Relaxed surfaces of FeNi (P4/mmm)

Miller indices refer to the conventional cell with roughly a = 2.5 Å, c = 3.6 Å. A slab's termination, or an adsorbate's site, needn't be the most stable one. Unless it was free, the lattice is the bulk crystal's, which may come from another functional.

A (101) slab (7 Fe and 7 Ni atoms, net moment 25.2 μB), relaxed in r2SCAN:
14
Lattice="2.513 0 0 0 4.3359 0 0 0 26.4272" pbc="T T F"
Fe 0 0.126 7.056
Ni 1.256 2.274 7.128
Ni 1.256 0.679 9.094
Fe 0 2.854 9.141
Fe 0 1.408 11.167
Ni 1.256 3.582 11.168
Ni 1.256 2.134 13.214
Fe 0 4.302 13.214
Ni 1.256 0.687 15.259
Fe 0 2.861 15.26
Fe 0 1.415 17.286
Ni 1.256 3.59 17.333
Ni 1.256 1.994 19.299
Fe 0 4.142 19.371

A (100) slab (6 Fe and 6 Ni atoms, net moment 21.7 μB), relaxed in r2SCAN with the first 4 atoms held:
12
Lattice="2.513 0 0 0 3.5334 0 0 0 27.9614" pbc="T T F"
Fe 0 0 12.096
Ni 1.256 1.767 13.352
Fe 0 0 14.609
Ni 1.256 1.767 15.865
Fe 0 0 7.191
Ni 1.256 1.767 8.281
Fe 0 0 9.572
Ni 1.256 1.767 10.831
Fe 0 0 17.088
Ni 1.256 1.767 18.369
Fe 0 0 19.667
Ni 1.256 1.767 20.794

A (001) slab (4 Fe and 4 Ni atoms, net moment 14.3 μB), relaxed in r2SCAN with the first 4 atoms held:
8
Lattice="2.513 0 0 0 2.513 0 0 0 26.5067" pbc="T T F"
Fe 0 0 10.603
Ni 1.256 1.256 12.37
Fe 0 0 14.137
Ni 1.256 1.256 15.903
Fe 0 0 7.087
Ni 1.256 1.256 8.828
Fe 0 0 17.679
Ni 1.256 1.256 19.365

A (201) slab (9 Fe and 9 Ni atoms, net moment 32.8 μB), relaxed in r2SCAN with the first 8 atoms held:
18
Lattice="2.513 0 0 0 7.5002 0 0 0 24.2029" pbc="T T F"
Fe 0 5.816 10.03
Ni 1.256 3.731 10.622
Fe 0 1.645 11.214
Ni 1.256 7.06 11.805
Fe 0 4.974 12.397
Ni 1.256 2.889 12.989
Fe 0 0.803 13.581
Ni 1.256 6.218 14.173
Ni 1.256 1.235 7.165
Fe 0 6.685 7.733
Ni 1.256 4.594 8.274
Fe 0 2.54 8.794
Ni 1.256 0.441 9.451
Fe 0 4.118 14.775
Ni 1.256 1.993 15.393
Fe 0 7.446 15.954
Ni 1.256 5.391 16.494
Fe 0 3.313 16.998
